Relaxed crystal structures

Co2O3 (R-3c), no spin, relaxed in r2SCAN:
{"group": "R-3c", "cell": {"a": 4.756, "c": 12.892}, "sites": [["Co", "12c", 0, 0, 0.3478], ["O", "18e", 0.3027, 0, 0.25]]}

Pb16CoAlO32 (P2), no spin, relaxed in r2SCAN:
{"group": "P2", "cell": {"a": 10.305, "b": 6.203, "c": 11.249, "beta": 87.17}, "sites": [["Co", "1a", 0, 0.6143, 0], ["Al", "1d", 0.5, 0.5955, 0.5], ["Pb", "1a", 0, 0.1386, 0], ["Pb", "1b", 0, 0.1836, 0.5], ["Pb", "1c", 0.5, 0.1732, 0], ["Pb", "1d", 0.5, 0.1207, 0.5], ["Pb", "2e", -0.0087, 0.832, 0.2528], ["Pb", "2e", 0.5051, 0.8278, 0.2463], ["Pb", "2e", 0.2769, 0.6668, 0.005], ["Pb", "2e", 0.2219, 0.6829, 0.4935], ["Pb", "2e", 0.2501, 0.2882, 0.2518], ["Pb", "2e", 0.2531, 0.3263, 0.7461], ["O", "2e", 0.0904, 0.0888, 0.1603], ["O", "2e", 0.6231, 0.0912, 0.1558], ["O", "2e", 0.1257, 0.0927, 0.6518], ["O", "2e", 0.5964, 0.0773, 0.6574], ["O", "2e", 0.1229, 0.4213, 0.4165], ["O", "2e", 0.6185, 0.3888, 0.4295], ["O", "2e", 0.1236, 0.4029, 0.9318], ["O", "2e", 0.622, 0.4106, 0.9154], ["O", "2e", 0.113, 0.917, 0.4031], ["O", "2e", 0.6078, 0.8221, 0.4242], ["O", "2e", 0.1075, 0.827, 0.9278], ["O", "2e", 0.6139, 0.9076, 0.905], ["O", "2e", 0.1066, 0.6113, 0.1335], ["O", "2e", 0.6357, 0.5974, 0.1688], ["O", "2e", 0.1385, 0.6009, 0.6664], ["O", "2e", 0.6106, 0.6098, 0.6327]]}

PbO2 (Pbcn), relaxed in r2SCANh:
{"group": "Pbcn", "cell": {"a": 5.007, "b": 5.929, "c": 5.448}, "sites": [["Pb", "4c", 0, 0.1778, 0.25], ["O", "8d", 0.231, 0.098, 0.5736]]}
